Relaxed structures from a DFT study of C on Si's site next to interstitial Li in SiO2 (P3221)

They can include metastable forms, forms that only their symmetry keeps from distorting, and reference structures, such as a clean host or a free molecule. Many lattices were held, and may come from another functional. Learned potentials proposed many of the starting structures, and made any amorphous part.

A supercell with the defect (1 C, 1 Li, 48 O and 23 Si atoms, charge -1), relaxed in r2SCAN:
73
Lattice="0 -8.5203 -5.416 0 8.5203 -5.416 9.8384 0 -5.416" pbc="T T T"
O 8.237 0.635 -13.67
O 8.71 3.222 -13.413
O 6.402 -1.168 -13.292
Si 9.697 -4.178 -12.693
Si 9.769 4.262 -12.748
Si 7.289 -0.047 -12.532
O 8.881 -2.94 -12.112
O 8.863 5.346 -11.995
O 6.267 1.056 -11.932
O 3.232 -0.577 -11.481
O 5.617 3.568 -11.45
O 8.206 -0.612 -11.344
Si 8.714 6.48 -10.871
Si 8.858 -2.003 -10.757
Si 3.803 -1.918 -10.785
Si 6.16 2.216 -10.805
O 7.607 -6.135 -10.164
O 2.723 2.545 -10.189
O 7.628 2.474 -10.182
O 5.176 -1.485 -9.982
O 2.722 -2.548 -9.789
O 0.281 1.765 -9.703
O 7.769 5.955 -9.677
O 5.169 1.753 -9.603
O 8.192 -2.67 -9.533
Si 1.317 -2.256 -9.077
Si 8.677 -6.554 -9.028
Si 3.712 2.094 -8.994
Si 8.652 2.09 -9.001
Si 6.317 6.229 -9.038
Li 7.178 -3.916 -8.894
C 5.13 -1.33 -8.641
O 5.477 -3.876 -8.473
O 0.812 -3.667 -8.485
O 5.818 4.845 -8.382
O 6.356 -0.976 -8.283
O 3.147 0.773 -8.289
O 8.225 0.742 -8.249
O 1.449 -1.174 -7.896
O 3.803 3.272 -7.887
O 8.672 3.261 -7.894
O 3.651 -5.582 -7.698
Si 7.186 -0.01 -7.285
Si 4.663 -4.356 -7.241
Si 2.342 -0.053 -7.164
Si 4.856 4.293 -7.214
O 1.342 -7.381 -6.587
O 3.737 -3.256 -6.458
O 6.189 1.017 -6.538
O 4.106 5.531 -6.522
O 1.333 0.981 -6.437
O 0.84 3.532 -6.221
O 0.746 -4.87 -6.11
O 8.046 -0.753 -6.148
O 5.72 3.536 -6.089
O 3.325 -0.668 -6.046
Si 1.286 -6.235 -5.452
Si 3.834 -2.057 -5.395
Si 1.3 2.221 -5.411
Si 6.14 2.156 -5.391
O 0.599 -1.691 -4.943
O 5.337 -1.823 -4.823
O 2.751 2.509 -4.772
O 0.301 6.842 -4.791
O 5.149 1.714 -4.203
O 0.279 1.88 -4.212
O 2.934 -2.424 -4.095
Si 1.392 -2.235 -3.648
Si 3.684 1.965 -3.562
O 0.902 -3.661 -3.049
O 3.131 0.533 -3.05
O 1.308 -1.192 -2.398
Si 2.255 -0.025 -1.814

A supercell with the defect (1 C, 1 Li, 48 O and 23 Si atoms, charge -1), relaxed in HSE06:
73
Lattice="0 -8.5203 -5.416 0 8.5203 -5.416 9.8384 0 -5.416" pbc="T T T"
O 8.24 0.648 -13.658
O 8.714 3.228 -13.422
O 6.414 -1.16 -13.3
Si 9.71 -4.182 -12.696
Si 9.772 4.258 -12.747
Si 7.298 -0.049 -12.53
O 8.894 -2.955 -12.103
O 8.87 5.335 -11.987
O 6.277 1.041 -11.918
O 3.251 -0.585 -11.497
O 5.633 3.555 -11.466
O 8.214 -0.628 -11.355
Si 8.707 6.472 -10.874
Si 8.86 -2.014 -10.757
Si 3.807 -1.919 -10.784
Si 6.158 2.208 -10.805
O 7.594 -6.141 -10.155
O 2.706 2.542 -10.172
O 7.616 2.469 -10.168
O 5.172 -1.482 -9.976
O 2.712 -2.534 -9.8
O 0.264 1.764 -9.716
O 7.756 5.952 -9.688
O 5.155 1.759 -9.615
O 8.187 -2.675 -9.54
Si 1.312 -2.246 -9.08
Si 8.671 -6.548 -9.028
Si 3.708 2.101 -8.991
Si 8.649 2.088 -9.001
Si 6.314 6.235 -9.037
Li 7.173 -3.888 -8.874
C 5.132 -1.31 -8.651
O 5.482 -3.876 -8.471
O 0.822 -3.654 -8.478
O 5.822 4.857 -8.372
O 6.352 -0.96 -8.295
O 3.158 0.786 -8.272
O 8.223 0.75 -8.236
O 1.453 -1.158 -7.911
O 3.811 3.283 -7.895
O 8.688 3.264 -7.906
O 3.659 -5.577 -7.699
Si 7.184 -0.01 -7.286
Si 4.675 -4.361 -7.243
Si 2.35 -0.054 -7.165
Si 4.863 4.294 -7.212
O 1.355 -7.396 -6.574
O 3.758 -3.265 -6.45
O 6.193 1.007 -6.526
O 4.119 5.522 -6.506
O 1.348 0.973 -6.427
O 8.039 -0.773 -6.163
O 0.838 3.515 -6.23
O 0.755 -4.887 -6.124
O 3.324 -0.685 -6.055
O 5.725 3.525 -6.1
Si 1.282 -6.245 -5.451
Si 3.834 -2.065 -5.393
Si 1.296 2.213 -5.411
Si 6.136 2.151 -5.39
O 0.592 -1.695 -4.933
O 5.326 -1.818 -4.809
O 2.734 2.517 -4.758
O 0.285 6.841 -4.784
O 5.133 1.719 -4.214
O 0.264 1.869 -4.227
O 2.926 -2.432 -4.104
Si 1.392 -2.235 -3.645
Si 3.679 1.973 -3.562
O 0.904 -3.654 -3.037
O 3.131 0.543 -3.048
O 1.322 -1.189 -2.402
Si 2.267 -0.027 -1.816

A supercell with the defect (1 C, 1 Li, 48 O and 23 Si atoms, charge -1), relaxed in PBEsol:
73
Lattice="0 -8.5203 -5.416 0 8.5203 -5.416 9.8384 0 -5.416" pbc="T T T"
O 8.26 0.625 -13.675
O 8.678 3.236 -13.42
O 6.399 -1.175 -13.285
Si 9.76 4.267 -12.753
Si 9.68 -4.191 -12.689
Si 7.3 -0.048 -12.533
O 8.836 -2.957 -12.111
O 8.827 5.373 -12.037
O 6.267 1.063 -11.946
O 3.208 -0.563 -11.459
O 5.646 3.599 -11.482
O 8.215 -0.607 -11.331
Si 8.715 6.5 -10.885
Si 8.865 -2.012 -10.75
Si 3.795 -1.918 -10.785
Si 6.186 2.241 -10.824
O 7.648 -6.177 -10.221
O 7.671 2.512 -10.223
O 2.762 2.56 -10.216
O 5.169 -1.478 -9.963
O 2.719 -2.606 -9.807
O 0.324 1.778 -9.668
O 7.792 5.95 -9.675
O 5.213 1.778 -9.598
O 8.231 -2.657 -9.488
Si 1.313 -2.274 -9.092
Si 8.688 -6.552 -9.038
Si 3.736 2.096 -9.003
Si 8.653 2.063 -9.016
Si 6.327 6.226 -9.045
Li 7.191 -3.763 -8.662
C 5.076 -1.404 -8.615
O 5.439 -3.817 -8.494
O 0.78 -3.685 -8.505
O 5.829 4.822 -8.409
O 3.178 0.748 -8.329
O 8.16 0.698 -8.318
O 6.298 -1.067 -8.191
O 1.452 -1.191 -7.903
O 8.671 3.207 -7.868
O 3.794 3.263 -7.87
O 3.636 -5.576 -7.695
Si 7.145 -0.02 -7.29
Si 4.643 -4.335 -7.25
Si 2.359 -0.058 -7.187
Si 4.863 4.298 -7.219
O 1.32 -7.362 -6.602
O 6.143 1.032 -6.568
O 4.117 5.563 -6.557
O 1.336 0.996 -6.486
O 3.7 -3.262 -6.437
O 0.802 3.544 -6.189
O 0.756 -4.841 -6.093
O 8.043 -0.71 -6.133
O 5.732 3.567 -6.071
O 3.334 -0.644 -6.035
Si 1.302 -6.219 -5.449
Si 3.836 -2.046 -5.386
Si 1.299 2.21 -5.419
Si 6.149 2.164 -5.399
O 0.629 -1.706 -4.98
O 5.358 -1.812 -4.844
O 2.763 2.511 -4.792
O 0.32 6.854 -4.823
O 5.175 1.722 -4.184
O 0.297 1.824 -4.204
O 2.959 -2.405 -4.059
Si 1.394 -2.236 -3.65
Si 3.69 1.966 -3.567
O 3.138 0.523 -3.055
O 0.932 -3.68 -3.044
O 1.274 -1.183 -2.399
Si 2.24 -0.018 -1.816

A supercell with the defect (1 C, 1 Li, 48 O and 23 Si atoms, charge -1), relaxed in RPBE:
73
Lattice="0 -8.5203 -5.416 0 8.5203 -5.416 9.8384 0 -5.416" pbc="T T T"
O 8.243 0.58 -13.704
O 8.689 3.187 -13.364
O 6.344 -1.177 -13.267
Si 9.674 -4.186 -12.686
Si 9.749 4.271 -12.728
Si 7.268 -0.046 -12.536
O 8.83 -2.93 -12.142
O 6.249 1.098 -11.971
O 8.797 5.382 -12.033
O 5.658 3.642 -11.462
O 3.219 -0.535 -11.44
O 8.18 -0.589 -11.316
Si 8.713 6.508 -10.871
Si 8.836 -2.008 -10.755
Si 3.809 -1.903 -10.778
Si 6.192 2.265 -10.826
O 7.657 -6.122 -10.193
O 7.692 2.516 -10.235
O 2.763 2.584 -10.214
O 5.209 -1.47 -9.98
O 2.744 -2.594 -9.781
O 0.333 1.746 -9.66
O 7.789 5.961 -9.653
O 5.223 1.789 -9.593
O 8.184 -2.699 -9.525
Si 1.322 -2.277 -9.08
Si 8.697 -6.575 -9.022
Si 3.736 2.098 -9.002
Si 8.67 2.064 -9.017
Si 6.307 6.227 -9.042
Li 7.171 -3.921 -8.826
C 5.103 -1.388 -8.619
O 5.431 -3.876 -8.53
O 0.802 -3.704 -8.498
O 3.17 0.732 -8.354
O 5.814 4.809 -8.416
O 8.199 0.68 -8.33
O 6.332 -1.078 -8.175
O 1.425 -1.186 -7.885
O 8.657 3.207 -7.858
O 3.781 3.246 -7.84
O 3.641 -5.608 -7.667
Si 4.645 -4.34 -7.257
Si 7.174 -0.01 -7.285
Si 2.339 -0.04 -7.19
Si 4.851 4.301 -7.208
O 1.311 -7.351 -6.614
O 6.169 1.066 -6.586
O 4.091 5.575 -6.566
O 3.687 -3.244 -6.478
O 1.324 1.042 -6.506
O 0.734 -4.828 -6.064
O 8.065 -0.674 -6.1
O 0.824 3.603 -6.145
O 3.322 -0.622 -6.034
O 5.734 3.597 -6.044
Si 1.298 -6.216 -5.444
Si 3.823 -2.041 -5.402
Si 1.32 2.243 -5.41
Si 6.161 2.179 -5.393
O 0.595 -1.679 -4.956
O 5.351 -1.806 -4.856
O 2.798 2.523 -4.795
O 0.333 6.848 -4.822
O 5.197 1.689 -4.18
O 0.328 1.835 -4.187
O 2.942 -2.427 -4.077
Si 1.38 -2.24 -3.644
Si 3.708 1.951 -3.559
O 3.142 0.5 -3.066
O 0.907 -3.692 -3.048
O 1.274 -1.197 -2.376
Si 2.242 -0.017 -1.81
